Relaxed structures: amorphous Ge40Te39Se21

A learned potential made each cell by melting and quenching, and DFT then relaxed it at 0 K.

A cell of the glass, with its volume free (40 Ge, 21 Se and 39 Te atoms), relaxed in r2SCAN+rVV10:
100
Lattice="14.6454 0 0 0 14.6454 0 0 0 14.6454" pbc="T T T"
Se 13.244 8.281 0.099
Te 5.462 14.512 0.515
Ge 6.576 8.913 0.631
Ge 4.451 6.111 0.754
Ge 7.849 0.87 0.985
Ge 9.903 9.737 1.03
Se 0.349 11.396 0.969
Te 12.378 14.296 0.964
Ge 2.402 2.29 1.237
Te 7.209 3.457 1.342
Se 0.33 3.802 1.334
Te 2.099 7.471 1.418
Se 7.778 10.67 1.633
Ge 13.254 10.009 1.749
Ge 12.466 6.52 1.806
Te 9.913 7.266 1.945
Te 3.998 10.869 2.044
Se 5.861 7.455 2.415
Se 11.274 11.027 2.515
Ge 0.32 14.274 2.542
Te 3.907 4.189 2.717
Ge 1.506 5.282 2.788
Te 11.004 3.15 3.03
Ge 11.163 0.578 3.05
Te 8.683 14.272 3.114
Se 13.8 8.266 3.38
Ge 3.692 8.58 3.436
Ge 8.442 2.684 3.861
Te 14.536 1.937 4.071
Se 13.853 12.646 4.159
Te 2.721 14.289 4.227
Ge 3.839 11.958 4.366
Te 8.043 5.323 4.881
Te 5.428 1.83 5.031
Ge 12.18 14.145 5.05
Te 0.893 5.639 5.295
Ge 12.458 8.196 5.424
Te 6.237 12.141 5.381
Se 2.298 10.692 5.643
Te 9.967 8.851 5.703
Te 12.711 5.601 5.857
Se 10.543 12.631 5.981
Ge 1.135 12.901 6.076
Te 4.251 5.842 6.202
Se 9.683 1.569 6.306
Ge 6.158 4.037 6.281
Te 13.595 1.053 6.571
Ge 9.952 5.434 6.746
Ge 5.823 14.354 6.69
Te 5.723 8.089 6.755
Se 13.717 9.63 6.762
Te 2.602 1.851 7.516
Ge 9.757 14.192 7.621
Ge 9.313 3.318 7.87
Te 3.53 13.915 7.942
Ge 10.546 8.693 8.336
Ge 13.277 12.847 8.334
Te 1.917 7.942 8.623
Te 6.816 3.482 8.699
Te 7.423 13.99 8.718
Te 8.761 6.742 8.822
Ge 13.129 8.491 8.865
Ge 4.467 8.444 9.046
Te 4.849 10.964 9.592
Te 11.414 14.344 9.601
Te 14.378 4.175 9.65
Te 9.522 10.747 9.66
Se 10.701 3.1 9.796
Ge 1.907 2.628 9.92
Ge 1.238 10.988 9.924
Se 13.26 10.741 10
Te 0.642 13.774 9.986
Se 3.497 4.437 10.098
Ge 1.655 5.941 10.291
Ge 9.755 5.088 10.746
Se 5.307 6.985 10.75
Ge 7.172 10.529 10.821
Te 4.972 0.677 11.157
Ge 2.616 1.445 12.047
Te 7.599 4.449 12.091
Te 11.581 6.323 12.081
Te 12.995 1.295 12.159
Ge 6.358 8.588 12.167
Se 1.709 10.694 12.299
Te 7.581 12.591 12.325
Ge 13.769 4.642 12.43
Ge 14.394 13.747 12.464
Te 0.932 6.716 12.597
Ge 12.407 9.434 12.587
Ge 4.976 13.041 12.801
Ge 14.24 11.253 13.257
Ge 5.821 2.107 13.395
Se 10.265 10.331 13.414
Te 9.391 1.199 13.537
Te 3.39 3.449 13.579
Se 1.757 14.524 13.62
Se 7.752 7.476 13.754
Se 4.83 9.547 13.785
Ge 9.298 3.943 14.175
Ge 11.953 2.051 14.532

A cell of the glass, with its volume free (40 Ge, 21 Se and 39 Te atoms), relaxed in r2SCAN+rVV10:
100
Lattice="14.7053 0 0 0 14.7053 0 0 0 14.7053" pbc="T T T"
Te 4.497 8.991 0.247
Ge 8.472 9.828 0.315
Ge 12.345 10.989 0.256
Se 8.032 3.038 0.456
Se 8.19 6.534 0.455
Te 12.16 2.069 0.645
Ge 1.998 9.571 0.778
Te 12.376 6.115 1.089
Ge 13.541 14.524 1.096
Te 1.301 0.6 1.206
Ge 7.467 0.617 1.338
Se 10.226 11.254 1.317
Te 5.488 12.795 1.406
Ge 13.876 3.945 1.485
Te 4.662 4.552 1.703
Ge 7.257 4.88 1.89
Se 1.466 11.581 1.992
Te 1.119 7.542 2.161
Ge 13.839 11.014 2.235
Ge 5.381 10.326 2.331
Ge 10.586 3.24 2.814
Te 9.682 0.684 3.041
Te 7.733 9.445 3.185
Te 12.684 13.179 3.231
Ge 13.988 8.853 3.5
Te 11.961 7.152 3.617
Te 1.436 1.563 3.875
Ge 14.201 3.489 3.926
Ge 5.73 7.461 4.117
Te 5.908 1.634 4.225
Te 8.299 4.958 4.256
Te 3.87 9.552 4.322
Te 8.023 12.165 4.288
Te 4.238 5.122 4.544
Ge 0.854 13.576 4.703
Se 12.133 2.803 4.789
Ge 8.091 0.223 5.128
Se 0.55 5.281 5.188
Te 3.513 12.977 5.363
Te 10.398 11.656 5.604
Ge 6.339 3.876 5.829
Te 0.417 9.378 5.819
Ge 4.513 0.484 6.153
Ge 5.993 10.348 6.449
Se 6.354 7.776 6.542
Te 9.248 1.895 6.819
Te 2.835 2.359 6.755
Se 14.628 13.911 7.016
Te 11.893 6.771 7.244
Ge 3.889 7.684 7.159
Ge 14.052 5.27 7.256
Ge 9.825 9.619 7.34
Se 6.037 14.091 7.641
Ge 13.342 8.883 7.678
Te 13.504 2.836 7.921
Ge 1.696 12.192 8.05
Ge 1.205 0.913 8.343
Se 8.023 11.104 8.314
Se 11.927 10.61 8.357
Te 4.115 10.134 8.509
Ge 7.606 0.928 8.552
Te 8.481 5.395 8.561
Se 4.64 6.326 9.23
Ge 0.484 6.198 9.304
Se 2.958 14.037 9.403
Se 0.224 8.522 9.483
Se 6.144 2.474 9.553
Ge 9.287 7.668 9.675
Te 8.873 14.086 10.193
Ge 0.084 2.892 10.287
Ge 2.655 5.577 10.347
Se 0.438 11.664 10.505
Te 2.662 2.992 10.618
Ge 7.642 4.03 10.55
Ge 4.651 8.528 10.69
Ge 7.733 10.652 10.66
Se 7.215 8.342 11.075
Te 13.714 5.158 11.24
Ge 1.382 13.73 11.223
Te 14.032 0.72 11.463
Se 9.944 10.917 11.496
Te 9.65 2.918 11.809
Te 5.789 12 11.785
Te 10.493 6.684 11.944
Ge 2.439 10.723 11.948
Se 6.264 5.081 12.152
Ge 8.148 0.76 12.261
Te 2.905 6.497 12.735
Te 5.607 0.988 12.951
Ge 10.005 9.07 13.079
Te 2.714 13.173 13.327
Se 12.361 9.151 13.516
Se 0.782 9.713 13.481
Ge 0.303 6.465 13.553
Te 13.069 13.128 13.658
Ge 5.806 3.458 13.924
Ge 7.188 11.966 14.115
Ge 9.911 5.005 14.184
Te 9.127 14.039 14.199
Te 1.211 4.159 14.638

A cell of the glass, with its volume free (40 Ge, 21 Se and 39 Te atoms), relaxed in r2SCAN+rVV10:
100
Lattice="14.512 0 0 0 14.512 0 0 0 14.512" pbc="T T T"
Se 7.451 8.227 0.135
Te 8.099 13.083 0.229
Te 6.252 2.632 0.72
Se 11.015 7.168 0.772
Te 0.517 6.67 0.88
Te 14.243 1.856 1.059
Te 1.946 11.733 1.072
Ge 13.989 10.842 1.176
Te 12.187 12.794 1.277
Ge 8.153 0.912 1.685
Ge 11.451 3.175 1.755
Se 5.333 10.608 2.098
Se 2.721 4.007 2.181
Ge 7.389 11.852 2.323
Ge 4.531 2.508 2.621
Te 9.159 4.735 2.593
Se 13.261 9.157 2.704
Te 8.936 9.773 2.795
Te 3.603 0.07 3.058
Ge 1.151 0.952 3.211
Te 5.371 6.762 3.191
Te 11.019 1.17 3.599
Ge 6.481 9.062 3.555
Ge 8.644 2.467 4.077
Ge 1.415 3.269 4.07
Te 13.572 4.425 4.131
Te 7.252 13.334 4.436
Te 14.306 13.637 4.435
Ge 10.838 5.671 4.558
Te 2.099 10.174 4.748
Ge 4.758 12.177 4.697
Ge 7.099 5.495 4.948
Ge 14.03 9.711 4.932
Te 5.55 3.064 5.019
Se 12.095 11.132 5.54
Te 9.188 7.76 5.555
Ge 12.336 2.407 5.681
Ge 9.527 10.526 5.686
Se 13.754 7.488 5.756
Ge 4.149 7.431 5.868
Te 2.979 3.959 6.043
Te 5.825 9.825 5.994
Te 9.937 3.759 6.269
Ge 1.353 13.662 6.596
Te 3.994 13.814 6.921
Te 6.047 6.113 7.401
Ge 2.751 10.578 7.365
Te 11.277 14.237 7.394
Se 0.712 1.287 7.543
Te 7.321 0.028 7.769
Ge 0.213 7.565 7.914
Se 0.662 11.857 7.988
Te 0.323 4.93 8.133
Ge 12.109 11.585 8.083
Ge 8.36 7.728 8.183
Se 2.448 8.258 8.277
Te 9.461 10.805 8.526
Ge 4.082 2.32 8.686
Te 10.531 6.03 8.678
Ge 13.26 0.778 8.791
Ge 9.366 13.61 9.332
Te 5.133 10.523 9.419
Ge 6.345 1.611 9.599
Te 12.371 3.105 9.571
Te 8.011 3.614 9.584
Te 13.425 9.106 9.599
Ge 4.468 13.233 9.817
Se 3.976 4.572 10.012
Se 2.748 1.067 10.336
Ge 1.595 4.932 10.421
Ge 11.578 7.484 10.504
Se 13.956 13.942 10.612
Se 6.425 7.017 10.913
Te 10.483 1.727 11.013
Se 1.791 7.06 11.451
Te 2.504 11.918 11.499
Ge 7.04 4.821 11.697
Te 9.808 9.018 11.668
Te 6.564 10.839 11.842
Te 6.484 0.301 11.907
Se 12.606 5.945 12.037
Se 10.717 12.548 12.022
Ge 12.144 14.46 12.112
Ge 4.128 1.413 12.237
Ge 4.76 3.852 12.259
Te 0.876 3.4 12.403
Ge 5.981 8.439 12.792
Se 8.907 4.902 13.181
Te 13.337 9.916 13.278
Ge 1.798 5.651 13.385
Ge 9.32 7.227 13.55
Ge 1.489 13.385 13.506
Se 3.819 8.85 13.61
Ge 4.262 11.305 13.563
Ge 12.966 7.347 13.92
Se 4.11 5.369 13.976
Ge 10.77 11.041 13.964
Ge 13.63 14.28 14.137
Se 3.146 0.51 14.201
Te 9.98 1.757 14.474

A cell of the glass, with its volume free (40 Ge, 21 Se and 39 Te atoms), relaxed in r2SCAN+rVV10:
100
Lattice="14.6228 0 0 0 14.6228 0 0 0 14.6228" pbc="T T T"
Te 9.378 8.682 0.157
Ge 12.177 0.992 0.343
Se 7.124 11.854 0.275
Se 13.45 13.615 0.404
Te 14.129 2.71 0.504
Te 3.869 11.206 0.6
Se 11.281 4.462 0.915
Ge 11.864 7.994 0.871
Ge 2.832 14.182 1.063
Se 4.894 2.057 1.232
Ge 9.381 11.323 1.167
Te 13.393 10.053 1.328
Se 1.64 12.034 1.453
Ge 7.879 5.078 1.555
Te 5.296 6.016 1.604
Se 10.375 0.737 1.895
Ge 11.582 6.216 2.673
Te 2.625 8.574 2.841
Ge 5.164 11.822 2.809
Te 1.66 4.236 2.888
Te 7.098 10.07 3.037
Ge 3.431 2.412 3.141
Se 7.752 3.154 3.088
Se 2.116 0.467 3.252
Se 5.969 14.035 3.314
Ge 0.139 9.175 3.387
Te 8.915 6.761 3.466
Ge 12.708 12.08 3.516
Ge 11.219 1.169 4.084
Ge 8.473 12.464 4.074
Te 14.03 6.801 4.268
Ge 2.1 6.407 4.368
Te 11.688 3.7 4.609
Ge 9.13 4.362 4.579
Se 14.523 11.04 4.83
Te 3.652 11.547 4.949
Te 13.342 14.523 4.911
Se 4.929 2.621 4.989
Te 10.675 11.003 5.064
Te 9.335 0.329 5.667
Te 4.83 6.795 5.718
Ge 5.904 9.965 5.75
Ge 5.32 13.623 5.675
Se 7.238 12.119 6.291
Te 8.769 8.608 6.501
Ge 11.308 13.215 6.636
Ge 3.319 2.341 6.734
Se 1.704 8.632 6.737
Te 1.896 0.072 7.017
Te 1.356 4.119 7.111
Te 8.367 4.298 7.052
Ge 7.092 6.57 7.154
Ge 6.456 0.572 7.744
Te 12.556 7.804 7.896
Te 12.519 1.72 7.964
Ge 3.519 7.455 8.067
Se 14.223 11.492 8.235
Ge 0.473 1.901 8.254
Ge 0.147 9.164 8.419
Te 4.585 9.967 8.374
Ge 13.749 5.459 8.548
Se 4.86 2.331 8.609
Ge 8.862 9.771 8.863
Te 9.626 12.316 9.243
Se 5.641 13.248 9.204
Te 11.793 3.848 9.658
Te 6.587 6.581 9.724
Ge 6.637 9.178 9.736
Ge 3.545 0.3 9.869
Te 8.126 1.491 10.195
Te 10.711 8.65 10.317
Ge 7.622 13.501 10.53
Ge 14.386 11.919 10.567
Te 1.459 2.258 10.675
Te 0.384 6.073 10.834
Ge 0.704 8.633 10.787
Se 13.178 13.891 11.045
Te 2.153 12.637 11.423
Se 13.711 10.068 11.882
Ge 0.61 0.106 12.001
Ge 4.026 6.513 11.986
Te 6.613 10.203 12.1
Ge 13.188 3.291 12.205
Te 2.835 8.954 12.197
Te 9.516 5.641 12.307
Ge 9.32 9.845 12.346
Ge 6.596 1.72 12.366
Te 4.521 0.273 12.474
Te 11.046 1.689 12.699
Se 6.326 4.046 12.881
Te 10.401 12.204 13.143
Ge 7.942 13.242 13.099
Ge 11.906 5.221 13.265
Te 2.422 4.896 13.569
Se 13.116 7.243 13.632
Te 5.743 7.677 13.97
Se 7.907 0.777 14.135
Ge 9.055 3.795 14.177
Ge 0.717 0.42 14.484
Ge 4.571 4.04 14.614

A cell of the glass, with its volume free (40 Ge, 21 Se and 39 Te atoms), relaxed in r2SCAN+rVV10:
100
Lattice="14.5197 0 0 0 14.5197 0 0 0 14.5197" pbc="T T T"
Ge 9.652 3.425 0.007
Te 14.427 11.043 0.25
Se 6.217 10.448 0.396
Te 6.562 14.18 0.351
Se 2.464 1.23 0.534
Ge 5.305 8.108 0.628
Ge 12.463 8.97 0.651
Se 10.971 13.742 0.892
Ge 4.761 1.593 0.959
Ge 9.776 11.524 1.046
Ge 1.544 7.139 1.067
Se 2.952 9.198 1.162
Ge 4.679 12.212 1.226
Se 7.925 4.672 1.629
Te 3.184 5.225 1.762
Ge 9.568 0.931 1.94
Te 11.554 2.928 2
Ge 8.503 6.978 1.968
Te 13.768 7.075 2.225
Se 11.431 10.288 2.416
Te 6.589 8.206 3.216
Te 4.988 2.389 3.448
Te 0.718 3.032 3.388
Te 2.371 13.608 3.406
Te 10.576 6.719 3.487
Ge 9.567 4.173 3.583
Te 6.82 13.044 3.566
Te 13.293 13.829 3.657
Se 0.405 10.229 3.912
Ge 10.779 0.248 4.081
Ge 4.715 14.403 4.331
Te 3.253 6.242 4.369
Te 4.307 10.026 4.83
Ge 2.186 11.476 4.912
Ge 14.043 1.445 5.058
Te 6.913 5.21 5.233
Se 10.124 12.693 5.237
Ge 1.819 4.275 5.378
Se 7.93 1.396 5.497
Ge 0.459 7.568 5.691
Te 11.626 2.04 5.978
Ge 13.825 10.73 6.003
Ge 6.296 11.693 5.978
Ge 12.407 12.78 6.139
Te 9.462 8.825 6.246
Ge 8.126 13.751 6.726
Te 3.484 2.796 6.761
Te 4.684 13.759 6.832
Ge 7.846 3.321 6.886
Te 14.471 5.112 6.942
Ge 8.197 6.726 6.916
Se 0.479 0.84 7.117
Se 13.191 8.729 7.051
Se 1.231 11.741 7.068
Te 2.828 8.062 7.246
Ge 4.643 5.143 7.684
Ge 12.67 0.252 7.887
Te 9.782 4.839 8.268
Se 9.285 0.336 8.564
Se 6.755 7.292 8.779
Ge 9.387 9.617 8.757
Te 11.339 11.352 8.844
Se 6.283 3.372 8.88
Ge 1.603 3.237 9.073
Te 7.397 11.237 9.337
Ge 1.92 7.219 9.57
Ge 7.596 5.246 9.7
Se 3.364 11.189 9.941
Ge 9.447 12.893 9.868
Te 13.77 6.458 9.97
Te 12.472 2.404 10.218
Te 3.387 5.051 10.25
Te 10.484 7.778 10.484
Te 5.658 14.29 10.591
Se 13.874 13.036 10.837
Ge 14.448 4.029 10.928
Te 2.028 1.27 11.08
Ge 2.851 9.157 11.121
Se 14.092 9.693 11.077
Ge 13.991 0.758 11.621
Te 9.074 1.882 11.748
Ge 4.874 11.983 11.658
Te 5.181 8.228 11.903
Se 7.537 5.264 12.031
Te 9.865 13.668 12.343
Ge 13.302 7.722 12.377
Ge 6.743 10.378 12.383
Ge 13.178 11.376 12.448
Ge 6.755 1.072 12.588
Ge 9.427 6.635 12.641
Te 10.649 10.812 12.952
Te 1.291 6.699 13.056
Ge 2.477 2.99 13.282
Ge 2.112 10.116 13.487
Te 3.044 12.614 13.461
Te 5.544 3.214 13.585
Se 11.084 5.27 13.56
Te 14.354 3.816 13.756
Te 13.278 1.207 14.043
Se 8.594 8.14 14.318

A cell of the glass, with its volume free (40 Ge, 21 Se and 39 Te atoms), relaxed in r2SCAN+rVV10:
100
Lattice="14.5682 0 0 0 14.5682 0 0 0 14.5682" pbc="T T T"
Ge 11.765 4.684 0.103
Se 2.832 7.308 0.087
Se 4.625 10.474 0.054
Ge 9.069 13.434 0.255
Ge 2.422 9.617 0.431
Ge 5.608 0.227 0.488
Te 10.736 2.149 0.526
Te 12.313 11.352 1.046
Se 14.537 0.956 1.108
Ge 13.623 8.91 1.227
Ge 10.269 8.053 1.411
Te 5.997 2.629 1.458
Te 9.34 5.603 1.52
Ge 2.288 0.76 1.64
Te 8.553 9.878 2.128
Te 2.82 3.239 2.331
Te 13.282 5.062 2.318
Te 6.4 13.21 2.355
Ge 0.184 2.96 2.454
Te 1.23 10.014 2.732
Ge 7.649 1.029 2.976
Se 12.073 8.167 2.996
Ge 13.096 12.513 3.287
Se 11.843 14.54 3.369
Te 6.486 5.445 3.724
Te 2.567 6.233 3.747
Se 2.684 14.069 3.661
Te 5.162 9.723 3.855
Te 9.962 2.837 4.193
Ge 9.34 5.519 4.258
Ge 0.76 12.987 4.521
Te 14.334 2.547 5.048
Ge 2.596 8.858 4.984
Se 6.325 1.396 5.144
Te 8.12 12.561 5.127
Ge 6.253 7.746 5.195
Te 11.835 11.297 5.263
Ge 5.325 12.098 5.362
Ge 14.107 6.028 5.557
Ge 5.893 3.711 5.694
Ge 11.567 13.886 5.682
Te 8.716 8.217 5.923
Te 14.232 8.686 5.889
Ge 11.91 3.241 5.993
Ge 3.032 5.595 6.171
Te 2.088 11.52 6.242
Ge 8.476 1.993 6.422
Se 3.686 3.326 6.503
Te 14.171 14.352 6.586
Te 11.694 5.705 6.698
Ge 8.35 10.675 6.853
Se 7.54 4.071 7.35
Te 4.758 7.213 7.274
Ge 9.797 14.516 7.437
Te 5.85 10.68 7.782
Te 1.076 5.946 7.896
Ge 13.859 12.097 8.115
Se 3.598 0.03 8.271
Te 11.381 2.054 8.255
Ge 13.705 9.572 8.336
Te 0.643 3.17 8.509
Ge 9.938 10.801 8.826
Te 11.342 8.624 8.977
Ge 3.217 12.183 8.989
Te 11.451 12.921 9.111
Te 7.372 0.134 9.316
Ge 1.369 0.545 9.348
Te 4.66 3.738 9.744
Ge 6.625 12.314 9.789
Se 0.688 8.766 9.975
Te 8.568 6.408 10.238
Te 0.793 12.647 10.279
Ge 4.785 0.603 10.486
Ge 2.159 3.42 10.649
Te 8.282 10.597 10.842
Te 12.491 5.598 11.038
Te 4.615 8.018 11.051
Te 9.495 2.633 11.176
Se 4.692 12.483 11.171
Se 2.157 1.223 11.575
Se 12.556 10.936 11.74
Ge 6.55 6.439 11.801
Se 13.463 1.578 11.91
Ge 14.172 9.211 12.135
Ge 10.072 5.268 12.233
Te 5.597 4.021 12.35
Se 1.398 4.816 12.372
Ge 11.243 1.354 12.669
Se 10.753 13.573 12.747
Ge 13.691 3.893 12.822
Se 1.238 10.684 13.224
Se 7.28 0.1 13.272
Ge 13.241 12.728 13.329
Ge 13.242 7.096 13.365
Te 10.847 8.359 13.465
Ge 8.075 2.583 13.59
Ge 4.766 8.312 13.63
Se 6.859 7.281 14.043
Te 8.247 10.936 14.15
Se 3.398 14.29 14.335
